Relaxed point defects in Cu2ZnGeTe2S2 (C2)

Each is one defect in a periodic cell, named by the atoms that it adds and removes. Nearby atoms may have rearranged, and its site needn't be the most stable one. Unless it was free, the lattice is the bulk crystal's, which may come from another functional.

Cu in place of one S atom (Cu13Ge6S11Te12Zn6, charge -1), loosely relaxed in r2SCAN:
48
Lattice="3.8003 -8.4731 5.0933 3.8003 8.4731 5.0933 -4.9546 0 10.1433" pbc="T T T"
S 0.584 -1.395 1.942
Cu 1.803 2.895 3.444
Cu 1.394 -2.768 3.583
Te -0.412 1.579 4.325
Zn 3.752 5.919 5.046
Zn 3.851 0.04 5.223
Te 1.766 4.24 5.635
Te 1.781 -1.454 5.754
Cu -0.051 0.093 6.614
S -1.836 -1.317 6.901
S 4.446 1.434 7.043
Cu 3.624 -5.347 7.216
Ge 2.584 2.672 7.596
Ge 2.569 -3.242 7.665
Ge 2.523 8.292 7.655
S 0.71 1.496 8.231
S 0.451 -4.144 8.326
Cu -1.213 -2.658 8.619
Cu -1.03 2.918 8.645
Cu 5.293 0.094 8.712
Te 3.318 -1.386 9.544
Te -2.896 1.343 9.507
Te 3.33 4.174 9.6
Zn 1.235 -5.393 10.126
Zn 1.365 0.215 10.145
Zn 1.324 5.815 10.161
Te -0.687 -1.361 10.766
Te 5.698 1.527 10.886
Te -0.698 4.19 10.87
Cu 3.657 -2.756 11.679
Cu -2.62 0.022 11.743
Cu 3.653 2.818 11.811
S 1.929 -4.216 12.076
S 1.971 1.321 12.177
Ge 0.074 -2.976 12.653
Ge 0.143 2.575 12.745
Ge 0.1 8.307 12.69
S -1.816 -4.178 13.209
S 4.461 -1.436 13.357
S -1.616 1.263 13.395
Cu 2.627 -0.136 13.839
Te 0.776 4.248 14.641
Te 0.813 -1.776 14.849
Zn -0.883 -5.246 15.049
Te 3.125 1.377 15.849
Cu 0.587 -4.002 16.58
Cu 1.22 2.84 16.729
S 2.052 -1.324 18.376

Cu in place of one S atom (Cu13Ge6S11Te12Zn6, charge -3), loosely relaxed in r2SCAN:
48
Lattice="3.8003 -8.4731 5.0933 3.8003 8.4731 5.0933 -4.9546 0 10.1433" pbc="T T T"
S 0.54 -1.426 1.862
Cu 1.46 -2.747 3.525
Cu 1.764 2.842 3.503
Te -0.423 1.547 4.304
Zn 3.617 5.869 4.919
Te 1.921 -1.44 5.709
Te 1.745 4.158 5.708
Cu 0.122 0.141 6.544
S -1.613 -1.281 6.807
S 4.493 1.448 7.05
Cu 3.619 -5.393 7.193
Ge 2.597 2.644 7.634
Ge 2.504 8.273 7.611
Ge 2.64 -3.207 7.701
S 0.692 1.508 8.241
S 0.496 -4.175 8.315
Cu -1.152 -2.655 8.555
Cu 5.06 -0.062 8.666
Cu -1.024 2.949 8.658
Te -2.862 1.362 9.479
Te 3.388 4.19 9.577
Te 3.094 -1.354 9.667
Zn 1.182 -5.463 10.136
Zn 1.194 0.271 10.202
Zn 1.423 5.852 10.174
Te -0.812 -1.336 10.752
Te 5.764 1.487 10.82
Te -0.649 4.286 10.81
Cu 3.661 -2.784 11.705
Cu -2.716 0.107 11.73
Cu 3.737 2.802 11.769
S 1.923 -4.24 12.048
S 1.965 1.394 12.149
Ge 0.097 -2.945 12.603
Ge 0.145 2.674 12.705
Ge 0.06 7.92 12.81
S -1.724 -4.177 13.253
S 4.463 -1.431 13.352
S -1.589 1.302 13.365
Cu 2.675 -0.024 13.817
Te 0.782 4.301 14.641
Te 0.892 -1.712 14.756
Zn -0.506 -4.991 15.173
Zn -1.004 0.1 15.326
Te 3.169 1.296 15.953
Cu 1.302 2.858 16.734
Cu 0.438 -3.641 17.062
S 1.328 -1.898 18.293

Cu in place of one S atom (Cu13Ge6S11Te12Zn6, charge -2, atomic moments summing to 0.8 μB), loosely relaxed in r2SCAN:
48
Lattice="3.8003 -8.4731 5.0933 3.8003 8.4731 5.0933 -4.9546 0 10.1433" pbc="T T T"
S 0.56 -1.425 1.855
Cu 1.441 -2.749 3.529
Cu 1.739 2.836 3.533
Te -0.415 1.525 4.316
Zn 3.653 5.867 4.915
Te 1.898 -1.426 5.708
Te 1.763 4.171 5.713
Cu 0.097 0.146 6.568
S -1.633 -1.277 6.855
S 4.481 1.447 7.061
Cu 3.588 -5.391 7.2
Ge 2.513 8.26 7.603
Ge 2.688 -3.14 7.654
Ge 2.597 2.659 7.651
S 0.593 -4.17 8.275
S 0.687 1.51 8.254
Cu -1.113 -2.709 8.527
Cu 5.049 -0.086 8.65
Cu -1.008 2.96 8.664
Te -2.863 1.408 9.496
Te 3.361 4.205 9.599
Te 3.104 -1.385 9.66
Zn 1.205 -5.458 10.137
Zn 1.194 0.262 10.191
Zn 1.39 5.871 10.206
Te -0.782 -1.376 10.746
Te 5.759 1.461 10.806
Te -0.711 4.278 10.838
Cu 3.675 -2.796 11.712
Cu -2.679 0.081 11.695
Cu 3.751 2.796 11.767
S 1.921 -4.23 12.057
S 1.968 1.387 12.127
Ge 0.094 -2.948 12.616
Ge 0.143 2.663 12.702
Ge 0.023 7.977 12.822
S -1.738 -4.169 13.258
S -1.606 1.312 13.343
S 4.466 -1.431 13.358
Cu 2.68 -0.024 13.804
Te 0.819 4.282 14.634
Te 0.878 -1.707 14.766
Zn -0.561 -5.004 15.157
Zn -1.02 0.119 15.316
Te 3.165 1.317 15.931
Cu 1.294 2.849 16.75
Cu 0.433 -3.641 17.05
S 1.337 -1.911 18.294

Cu in place of one Te atom (Cu13Ge6S12Te11Zn6, charge +1), loosely relaxed in r2SCAN:
48
Lattice="3.8003 -8.4731 5.0933 3.8003 8.4731 5.0933 -4.9546 0 10.1433" pbc="T T T"
S 0.602 -1.391 1.921
Ge -1.127 -0.027 2.756
Cu 1.41 -2.844 3.456
Cu 1.379 2.863 3.517
Cu -0.388 1.335 4.574
Zn 3.751 -5.513 5.069
Zn 3.744 5.838 5.1
Te 1.773 -1.434 5.601
Te 1.698 4.12 5.692
Cu -0.063 -0.083 6.741
S -1.858 -1.404 6.935
S 4.329 -4.249 7.02
S 4.474 1.407 6.989
Ge 2.496 -2.971 7.636
Ge 2.597 2.599 7.609
S 0.712 -4.274 8.249
S 0.702 1.42 8.209
Cu -1.047 -2.812 8.581
Cu 5.235 -0.012 8.603
Cu -1.046 2.842 8.604
Te -2.941 1.372 9.519
Te 3.327 4.17 9.543
Te 3.323 -1.434 9.56
Zn 1.308 5.812 10.098
Zn 1.475 -5.499 10.158
Zn 1.321 0.189 10.174
Te -0.681 -1.454 10.751
Te 5.632 1.317 10.835
Te -0.705 4.194 10.755
Cu -2.583 -0.004 11.677
Cu 3.729 2.795 11.705
Cu 3.711 -2.756 11.753
S 1.98 -4.222 12.074
S 1.929 1.421 12.1
Ge 0.079 -3.032 12.682
Ge 0.06 2.641 12.696
Ge 0.074 8.271 12.7
S -1.775 -4.249 13.291
S 4.565 -1.352 13.342
S -1.849 1.411 13.311
Cu 2.744 -0.016 13.694
Te 0.844 -1.477 14.629
Te 0.831 4.225 14.619
Zn -1.144 0.179 15.216
Te 3.228 1.38 15.808
Cu 1.281 2.836 16.731
Cu 1.165 -2.884 16.79
S 2.014 -1.432 18.367

Cu in place of one Te atom (Cu13Ge6S12Te11Zn6, charge -1), loosely relaxed in r2SCAN:
48
Lattice="3.8003 -8.4731 5.0933 3.8003 8.4731 5.0933 -4.9546 0 10.1433" pbc="T T T"
S 0.537 -1.515 1.789
Ge -1.035 -0.026 2.722
Cu 1.409 -2.824 3.45
Cu 1.587 2.94 3.547
Cu 0.635 0.716 4.206
Zn 3.699 5.732 5.027
Zn 3.798 -5.535 5.105
Te 1.733 -1.204 5.453
Te 1.664 4.124 5.725
Cu -0.042 -0.076 6.796
S -1.833 -1.4 6.948
S 4.512 -4.373 7.001
S 4.492 1.436 7.035
Ge 2.471 -3.13 7.467
Ge 2.599 2.616 7.637
S 0.552 -4.369 8.318
S 0.714 1.419 8.258
Cu -1.064 -2.781 8.615
Cu 5.207 -0.034 8.637
Cu -1.05 2.827 8.629
Te 3.29 -1.514 9.49
Te -2.924 1.337 9.543
Te 3.384 4.176 9.581
Zn 1.381 5.848 10.063
Zn 1.368 0.116 10.159
Zn 0.947 -5.166 10.373
Te -0.591 4.197 10.733
Te -0.7 -1.445 10.792
Te 5.657 1.309 10.801
Cu 3.687 -2.702 11.733
Cu -2.69 -0.054 11.74
Cu 3.748 2.736 11.721
S 1.984 1.362 12.06
S 1.948 -4.174 12.156
Ge 0.083 2.549 12.652
Ge 0.082 8.234 12.723
Ge 0.053 -2.979 12.759
S -1.764 -4.245 13.324
S 4.607 -1.339 13.315
S -1.894 1.311 13.365
Cu 2.767 -0.049 13.642
Te 0.804 4.182 14.582
Te 0.872 -1.464 14.677
Zn -1.085 0.213 15.284
Te 3.184 1.305 15.836
Cu 1.306 2.85 16.742
Cu 1.27 -2.938 16.792
S 1.993 -1.454 18.362

Cu in place of one Te atom (Cu13Ge6S12Te11Zn6, charge -3), loosely relaxed in r2SCAN:
48
Lattice="3.8003 -8.4731 5.0933 3.8003 8.4731 5.0933 -4.9546 0 10.1433" pbc="T T T"
S 0.633 -1.5 1.722
Ge -1.039 -0.051 2.7
Cu 1.427 -2.747 3.47
Cu 1.462 2.8 3.613
Cu -0.191 1.066 4.602
Zn 3.74 5.749 5.019
Zn 3.776 -5.532 5.126
Zn 3.778 0.268 5.074
Te 1.462 -0.822 5.239
Te 1.74 4.136 5.715
Cu -0.202 0.063 6.927
S -1.851 -1.442 7.008
S 4.511 1.438 6.996
S 4.438 -4.42 7.064
Ge 2.353 -3.107 7.342
Ge 2.621 2.621 7.659
S 0.699 -4.453 8.409
S 0.743 1.443 8.391
Cu -0.988 -2.91 8.598
Cu 5.176 -0.041 8.607
Cu -1.06 2.843 8.636
Te 3.3 -1.576 9.444
Te -2.955 1.337 9.51
Te 3.395 4.225 9.595
Zn 1.921 -5.812 10.103
Zn 1.363 5.876 10.058
Zn 1.454 0.074 10.203
Te -0.625 4.233 10.743
Te -0.623 -1.489 10.756
Te 5.621 1.303 10.756
Cu 3.678 -2.787 11.735
Cu -2.557 -0.049 11.657
Cu 3.76 2.794 11.749
S 1.958 -4.253 12.097
S 1.995 1.366 12.106
Ge 0.138 2.617 12.639
Ge 0.125 -3.049 12.712
Ge 0.042 8.225 12.682
S -1.748 1.416 13.225
S -1.77 -4.205 13.348
S 4.529 -1.362 13.301
Cu 2.709 -0.028 13.783
Te 0.834 4.166 14.609
Te 0.774 -1.468 14.7
Te 3.266 1.389 15.858
Cu 1.171 -2.959 16.794
Cu 1.354 2.834 16.784
S 1.971 -1.472 18.353

Cu in place of one Te atom (Cu13Ge6S12Te11Zn6, charge -2, atomic moments summing to 0.7 μB), loosely relaxed in r2SCAN:
48
Lattice="3.8003 -8.4731 5.0933 3.8003 8.4731 5.0933 -4.9546 0 10.1433" pbc="T T T"
S 0.589 -1.441 1.773
Ge -1.105 -0.017 2.694
Cu 1.422 -2.747 3.471
Cu 1.49 2.785 3.588
Cu -0.199 1.083 4.586
Zn 3.787 -5.526 5.124
Zn 3.721 5.766 5.053
Te 1.471 -0.8 5.216
Te 1.717 4.099 5.718
Cu -0.176 0.027 6.943
S -1.846 -1.448 7.008
S 4.52 1.428 7.004
S 4.431 -4.417 7.07
Ge 2.354 -3.093 7.335
Ge 2.636 2.618 7.658
S 0.694 -4.451 8.4
S 0.752 1.451 8.375
Cu -0.995 -2.91 8.615
Cu 5.168 -0.073 8.597
Cu -1.052 2.846 8.62
Te 3.278 -1.568 9.455
Te -2.938 1.342 9.509
Te 3.406 4.213 9.596
Zn 1.822 -5.784 10.081
Zn 1.372 5.861 10.067
Zn 1.432 0.096 10.215
Te -0.627 4.231 10.735
Te -0.642 -1.487 10.76
Te 5.627 1.301 10.751
Cu 3.685 -2.778 11.724
Cu -2.563 -0.042 11.66
Cu 3.776 2.78 11.748
S 1.969 -4.258 12.074
S 1.992 1.378 12.114
Ge 0.147 2.641 12.642
Ge 0.117 -3.06 12.693
Ge 0.051 8.214 12.704
S -1.71 1.414 13.227
S -1.777 -4.207 13.345
S 4.547 -1.367 13.303
Cu 2.731 -0.031 13.775
Te 0.83 4.177 14.627
Te 0.802 -1.492 14.682
Zn -1.143 0.252 15.215
Te 3.281 1.366 15.866
Cu 1.173 -2.963 16.8
Cu 1.358 2.825 16.783
S 1.977 -1.483 18.362

Cu in place of one Te atom (Cu13Ge6S12Te11Zn6, charge -4, atomic moments summing to 0.7 μB), relaxed in r2SCAN:
48
Lattice="3.8003 -8.4731 5.0933 3.8003 8.4731 5.0933 -4.9546 0 10.1433" pbc="T T T"
S 0.632 -1.504 1.738
Ge -1.037 -0.046 2.709
Cu 1.431 -2.726 3.509
Cu 1.469 2.846 3.601
Cu -0.143 1.085 4.595
Zn 3.733 5.721 5.05
Zn 3.709 -5.525 5.126
Te 1.524 -0.764 5.245
Te 1.785 4.12 5.749
Cu -0.219 0.03 6.913
S 4.75 1.367 6.903
S 4.397 -4.401 7.049
S -1.862 -1.459 7.005
Ge 2.294 -3.1 7.35
Ge 2.666 2.468 7.716
S 0.541 1.421 8.443
S 0.699 -4.482 8.451
Cu -0.988 -2.92 8.585
Cu 5.194 -0.079 8.585
Cu -1.184 2.871 8.669
Te 3.264 -1.544 9.429
Te -3.034 1.332 9.533
Te 3.387 4.279 9.653
Zn 1.371 5.882 10.049
Zn 1.968 -5.813 10.12
Zn 1.386 0.1 10.162
Te -0.643 4.259 10.743
Te -0.645 -1.499 10.758
Te 5.577 1.289 10.759
Cu 3.702 -2.787 11.689
Cu -2.564 -0.047 11.658
Cu 3.738 2.801 11.767
S 1.971 -4.236 12.089
S 1.974 1.359 12.094
Ge 0.139 2.633 12.623
Ge 0.128 -3.047 12.708
Ge 0.038 8.216 12.686
S -1.745 1.443 13.208
S -1.777 -4.194 13.343
S 4.531 -1.365 13.284
Cu 2.719 -0.029 13.77
Te 0.843 4.167 14.597
Te 0.786 -1.472 14.686
Zn -1.111 0.322 15.204
Te 3.354 1.373 15.834
Cu 1.471 2.855 16.744
Cu 1.146 -2.95 16.805
S 1.99 -1.501 18.375

Cu in place of one Ge atom (Cu13Ge5S12Te12Zn6, charge -3), loosely relaxed in r2SCAN:
48
Lattice="3.8003 -8.4731 5.0933 3.8003 8.4731 5.0933 -4.9546 0 10.1433" pbc="T T T"
S 0.598 -1.411 1.912
Cu 1.449 2.82 3.505
Cu 1.457 -2.75 3.566
Te -0.489 1.407 4.475
Zn 3.711 0.106 5.111
Zn 3.727 5.816 5.093
Zn 3.85 -5.399 5.208
Te 1.739 4.188 5.707
Te 1.853 -1.518 5.754
Cu -0.034 -0.023 6.573
S 4.489 -4.227 7.03
S -1.824 -1.406 6.99
S 4.433 1.388 7.011
Cu 2.564 -3.204 7.633
Ge 2.559 2.605 7.633
Ge 2.562 8.316 7.629
S 0.634 -4.227 8.233
S 0.681 1.387 8.245
Cu -1.087 -2.817 8.609
Cu -1.05 2.839 8.614
Cu 5.155 -0.01 8.687
Te 3.266 -1.515 9.507
Te -2.955 1.359 9.535
Te 3.384 4.189 9.558
Zn 1.281 -5.397 10.051
Zn 1.404 0.106 10.142
Zn 1.393 5.816 10.159
Te -0.697 -1.462 10.775
Te 5.617 1.411 10.785
Te -0.632 4.215 10.754
Cu 3.666 -2.751 11.693
Cu -2.584 0.004 11.703
Cu 3.679 2.819 11.759
S 1.94 -4.245 12.079
S 1.924 1.397 12.075
Ge 0.081 -3.037 12.7
Ge 0.082 2.619 12.699
Ge 0.08 8.247 12.701
S -1.773 -4.25 13.325
S 4.524 -1.409 13.345
S -1.758 1.394 13.323
Cu 2.756 0.015 13.696
Te 0.864 -1.456 14.62
Te 0.796 4.207 14.649
Te 3.124 1.361 15.867
Cu 1.244 -2.807 16.789
Cu 1.221 2.827 16.793
S 1.985 -1.404 18.412

Cu in place of one Ge atom (Cu13Ge5S12Te12Zn6, charge -2, atomic moments summing to 0.8 μB), loosely relaxed in r2SCAN:
48
Lattice="3.8003 -8.4731 5.0933 3.8003 8.4731 5.0933 -4.9546 0 10.1433" pbc="T T T"
S 0.605 -1.41 1.902
Cu 1.452 -2.755 3.55
Cu 1.446 2.839 3.506
Te -0.471 1.391 4.462
Zn 3.721 0.096 5.102
Zn 3.736 5.821 5.084
Zn 3.841 -5.397 5.191
Te 1.832 -1.526 5.743
Te 1.744 4.195 5.71
Cu -0.045 -0.02 6.578
S 4.484 -4.207 7.021
S -1.831 -1.402 7.001
S 4.42 1.379 7.012
Cu 2.561 -3.201 7.632
Ge 2.559 2.613 7.631
Ge 2.561 8.295 7.625
S 0.64 -4.216 8.24
S 0.693 1.381 8.245
Cu -1.102 -2.834 8.609
Cu -1.035 2.834 8.601
Cu 5.166 -0.008 8.687
Te 3.287 -1.523 9.516
Te -2.949 1.375 9.538
Te 3.378 4.193 9.55
Zn 1.288 -5.4 10.07
Zn 1.399 0.095 10.151
Zn 1.386 5.82 10.168
Te -0.703 -1.468 10.771
Te 5.603 1.402 10.796
Te -0.624 4.2 10.754
Cu 3.674 -2.757 11.711
Cu -2.578 0.005 11.694
Cu 3.672 2.838 11.753
S 1.939 -4.236 12.08
S 1.931 1.399 12.08
Ge 0.081 -3.031 12.7
Ge 0.083 2.611 12.701
Ge 0.082 8.269 12.702
S -1.772 -4.241 13.323
S -1.769 1.397 13.319
S 4.518 -1.406 13.356
Cu 2.749 0.017 13.707
Te 0.869 -1.466 14.626
Te 0.789 4.195 14.65
Te 3.117 1.376 15.866
Cu 1.268 -2.826 16.792
Cu 1.201 2.824 16.806
S 1.995 -1.397 18.402

Zn in place of one S atom (Cu12Ge6S11Te12Zn7, charge +2), relaxed in r2SCAN:
48
Lattice="3.8003 -8.4731 5.0933 3.8003 8.4731 5.0933 -4.9546 0 10.1433" pbc="T T T"
S 0.62 -1.419 1.926
Cu 1.373 -2.775 3.595
Cu 1.676 2.616 3.815
Te -0.478 1.46 4.386
Zn 3.784 0.162 5.154
Te 1.746 -1.398 5.704
Te 1.783 4.255 5.709
Cu -0.128 0.131 6.585
Zn 4.663 -4.407 7.047
S -1.837 -1.351 6.978
S 4.409 1.435 7.033
Ge 2.52 -3.065 7.572
Ge 2.56 2.651 7.642
Ge 2.561 8.266 7.604
S 0.623 -4.209 8.236
S 0.696 1.422 8.241
Cu -1.12 -2.788 8.573
Cu 5.156 -0.024 8.632
Cu -1.068 2.803 8.564
Te 3.264 -1.483 9.515
Te -2.935 1.362 9.566
Te 3.323 4.186 9.597
Zn 1.267 -5.421 10.148
Zn 1.308 0.175 10.161
Zn 1.351 5.865 10.159
Te -0.674 -1.48 10.741
Te -0.618 4.123 10.734
Te 5.54 1.363 10.785
Cu 3.65 -2.775 11.701
Cu -2.565 -0.062 11.666
Cu 3.659 2.82 11.775
S 1.928 -4.23 12.087
S 1.956 1.348 12.111
Ge 0.068 -3.034 12.704
Ge 0.139 2.596 12.717
Ge 0.084 8.321 12.683
S -1.839 -4.191 13.296
S 4.494 -1.409 13.326
S -1.666 1.291 13.27
Cu 2.713 -0.046 13.758
Te 0.836 4.202 14.629
Te 0.802 -1.521 14.716
Zn -1.249 -5.639 14.987
Zn -1.145 5.838 15.241
Te 3.1 1.393 15.853
Cu 1.554 -2.753 16.78
Cu 1.205 2.845 16.787
S 2.027 -1.357 18.446

Zn in place of one S atom (Cu12Ge6S11Te12Zn7, charge -2), loosely relaxed in r2SCAN:
48
Lattice="3.8003 -8.4731 5.0933 3.8003 8.4731 5.0933 -4.9546 0 10.1433" pbc="T T T"
S 0.519 -1.522 1.941
Cu 1.38 -2.865 3.609
Cu 1.66 2.241 3.752
Te -0.562 1.35 4.439
Te 1.579 4.437 4.923
Zn 3.742 5.846 5.024
Zn 3.906 -5.377 5.309
Zn 3.829 0.069 5.291
Te 1.767 -1.46 5.735
Cu -0.144 -0.004 6.625
S -1.897 -1.431 6.947
S 4.434 1.411 7.056
Zn 4.685 -4.316 7.342
Ge 2.384 2.702 7.412
Ge 2.473 8.213 7.596
Ge 2.565 -3.049 7.719
S 0.57 -4.183 8.262
S 0.545 1.38 8.282
Cu -1.164 -2.778 8.606
Cu -1.168 2.806 8.571
Cu 5.166 0.031 8.695
Te 3.104 -1.219 9.595
Te -3.006 1.329 9.567
Te 3.286 4.11 9.586
Zn 1.264 -5.388 10.112
Zn 1.375 5.755 10.138
Zn 1.155 0.295 10.211
Te -0.747 -1.512 10.789
Te 5.615 1.417 10.815
Te -0.615 4.08 10.769
Cu 3.608 -2.785 11.537
Cu -2.695 -0.123 11.673
Cu 3.678 2.797 11.767
S 1.929 -4.239 12.076
S 1.928 1.383 12.171
Ge 0.016 -3.086 12.72
Ge 0.114 8.33 12.675
Ge 0.093 2.579 12.79
S 4.445 -1.539 13.283
S -1.575 1.084 13.303
S -1.815 -4.296 13.393
Cu 2.729 -0.087 13.745
Te 0.84 -1.578 14.698
Te 0.789 4.209 14.7
Te 3.125 1.386 15.822
Cu 1.615 -2.738 16.785
Cu 1.227 2.819 16.828
S 2.035 -1.286 18.402

Zn in place of one S atom (Cu12Ge6S11Te12Zn7, charge -4), loosely relaxed in r2SCAN:
48
Lattice="3.8003 -8.4731 5.0933 3.8003 8.4731 5.0933 -4.9546 0 10.1433" pbc="T T T"
S 0.883 -1.62 1.779
Cu 1.423 -2.932 3.546
Cu 1.73 2.338 3.911
Te -0.499 1.564 4.654
Te 1.682 4.644 4.841
Zn 3.901 -5.458 5.343
Zn 3.758 0.104 5.301
Te 1.704 -1.458 5.687
Cu -0.172 -0.017 6.698
S -1.912 -1.461 6.896
S 4.445 1.441 7.035
Ge 2.331 2.688 7.323
Zn 4.668 -4.36 7.354
Ge 2.575 -3.007 7.677
Ge 2.621 8.038 7.785
S 0.578 -4.149 8.197
S 0.548 1.381 8.332
Cu -1.172 -2.775 8.585
Cu -1.139 2.853 8.563
Cu 5.249 0.131 8.707
Te 3.173 -1.162 9.53
Te -2.95 1.353 9.526
Te 3.25 4.13 9.49
Zn 1.299 5.767 10.009
Zn 1.307 -5.309 10.061
Zn 1.244 0.321 10.222
Te -0.586 -1.526 10.77
Te -0.633 4.106 10.794
Te 5.696 1.388 10.908
Cu 3.576 -2.789 11.456
Cu -2.489 -0.066 11.597
Cu 3.709 2.813 11.683
S 1.926 -4.236 12.053
S 1.97 1.397 12.169
Ge 0.184 8.397 12.603
Ge 0.051 -3.074 12.758
Ge 0.119 2.58 12.771
S 4.182 -1.603 13.295
S -1.595 1.133 13.314
S -1.748 -4.334 13.422
Cu 2.587 -0.088 13.767
Te 0.806 4.193 14.681
Te 0.747 -1.56 14.79
Zn -1.073 5.969 15.096
Te 3.161 1.447 15.765
Cu 1.264 2.824 16.843
Cu 1.57 -2.741 16.855
S 2.117 -1.182 18.352

Zn in place of one Te atom (Cu12Ge6S12Te11Zn7, charge +2), loosely relaxed in r2SCAN:
48
Lattice="3.8003 -8.4731 5.0933 3.8003 8.4731 5.0933 -4.9546 0 10.1433" pbc="T T T"
S 0.655 -1.448 1.871
Ge -1.125 -0.132 2.657
Cu 1.409 -2.849 3.46
Cu 1.432 2.888 3.516
Zn -0.478 1.389 4.668
Zn 3.753 -5.517 5.071
Zn 3.767 5.816 5.069
Te 1.768 -1.429 5.603
Te 1.732 4.153 5.689
Cu -0.041 -0.075 6.778
S -1.858 -1.381 6.921
S 4.332 -4.258 7.028
S 4.469 1.434 6.989
Ge 2.486 -2.98 7.63
Ge 2.602 2.624 7.628
S 0.715 1.443 8.242
S 0.693 -4.274 8.255
Cu -1.058 -2.806 8.561
Cu 5.214 -0.035 8.561
Cu -1.049 2.841 8.625
Te -2.944 1.369 9.524
Te 3.319 -1.447 9.553
Te 3.329 4.182 9.559
Zn 1.307 5.818 10.097
Zn 1.392 -5.421 10.228
Zn 1.33 0.204 10.192
Te -0.67 -1.45 10.741
Te 5.633 1.297 10.8
Te -0.697 4.205 10.764
Cu 3.678 -2.798 11.712
Cu -2.569 -0.009 11.686
Cu 3.761 2.795 11.696
S 1.938 -4.202 12.12
S 1.96 1.42 12.105
Ge 0.055 -3.003 12.711
Ge 0.08 2.638 12.685
Ge 0.074 8.281 12.7
S -1.779 -4.254 13.298
S 4.555 -1.413 13.292
S -1.836 1.407 13.31
Cu 2.767 -0.047 13.673
Te 0.839 -1.468 14.646
Te 0.844 4.214 14.606
Zn -1.137 0.186 15.226
Te 3.204 1.367 15.79
Cu 1.282 2.848 16.724
Cu 1.165 -2.886 16.803
S 2.02 -1.431 18.374

Zn in place of one Te atom (Cu12Ge6S12Te11Zn7, charge -2), loosely relaxed in r2SCAN:
48
Lattice="3.8003 -8.4731 5.0933 3.8003 8.4731 5.0933 -4.9546 0 10.1433" pbc="T T T"
S 0.611 -1.501 1.724
Ge -1.075 -0.112 2.637
Cu 1.393 -2.749 3.474
Cu 1.641 2.852 3.555
Zn -0.277 1.256 4.647
Zn 3.78 -5.541 5.121
Te 1.455 -0.794 5.227
Te 1.737 4.118 5.715
S -1.854 -1.442 6.992
Cu -0.156 -0.007 6.978
S 4.507 1.434 7.008
S 4.425 -4.443 7.077
Ge 2.374 -3.097 7.322
Ge 2.627 2.615 7.658
S 0.7 -4.426 8.385
S 0.745 1.452 8.39
Cu -0.992 -2.888 8.585
Cu 5.172 -0.057 8.608
Cu -1.059 2.845 8.641
Te 3.288 -1.582 9.434
Te -2.947 1.335 9.51
Te 3.391 4.202 9.604
Zn 1.365 5.857 10.048
Zn 1.699 -5.686 10.18
Zn 1.444 0.065 10.203
Te -0.619 4.225 10.748
Te -0.637 -1.494 10.757
Te 5.616 1.294 10.753
Cu -2.571 -0.058 11.642
Cu 3.67 -2.79 11.702
Cu 3.764 2.772 11.757
S 1.944 -4.235 12.124
S 2.004 1.348 12.108
Ge 0.175 2.619 12.631
Ge 0.094 -3.042 12.723
Ge 0.048 8.222 12.692
S -1.681 1.388 13.209
S 4.528 -1.387 13.283
S -1.79 -4.202 13.359
Cu 2.714 -0.057 13.778
Te 0.844 4.169 14.607
Te 0.783 -1.493 14.716
Zn -1.218 5.744 15.146
Zn -1.153 0.263 15.228
Te 3.222 1.371 15.861
Cu 1.17 -2.992 16.814
Cu 1.328 2.849 16.796
S 1.973 -1.473 18.345

Zn in place of one Te atom (Cu12Ge6S12Te11Zn7, charge -4), loosely relaxed in r2SCAN:
48
Lattice="3.8003 -8.4731 5.0933 3.8003 8.4731 5.0933 -4.9546 0 10.1433" pbc="T T T"
S 0.585 -1.483 1.759
Ge -1.099 -0.08 2.654
Cu 1.395 -2.685 3.543
Cu 1.582 3.004 3.564
Zn -0.161 1.32 4.648
Zn 3.63 -5.497 5.123
Zn 3.714 5.701 5.061
Te 1.529 -0.681 5.251
Te 1.817 4.087 5.82
S 4.939 1.286 6.807
S 4.343 -4.363 7.039
S -1.895 -1.468 6.99
Cu -0.234 -0.025 6.964
Ge 2.241 -3.065 7.347
Ge 2.745 2.308 7.802
S 0.678 -4.468 8.466
S 0.405 1.459 8.452
Cu -1.007 -2.892 8.576
Cu 5.187 -0.094 8.57
Cu -1.297 2.904 8.696
Te 3.211 -1.504 9.409
Te -3.126 1.363 9.553
Te 3.365 4.325 9.717
Zn 1.352 5.88 10.026
Zn 1.299 0.141 10.122
Zn 1.83 -5.657 10.206
Te -0.674 4.289 10.74
Te -0.696 -1.484 10.763
Te 5.521 1.288 10.758
Cu 3.704 -2.783 11.624
Cu -2.612 -0.023 11.652
Cu 3.698 2.794 11.8
S 1.964 -4.188 12.117
S 1.932 1.359 12.089
Ge 0.133 2.668 12.599
Ge 0.088 -3.023 12.712
Ge 0.027 8.231 12.706
S -1.748 1.482 13.175
S -1.824 -4.162 13.339
S 4.508 -1.373 13.251
Cu 2.717 -0.025 13.762
Te 0.847 4.176 14.589
Te 0.762 -1.461 14.677
Zn -1.092 0.395 15.178
Te 3.403 1.37 15.818
Cu 1.528 2.897 16.721
Cu 1.109 -2.926 16.811
S 1.996 -1.509 18.391
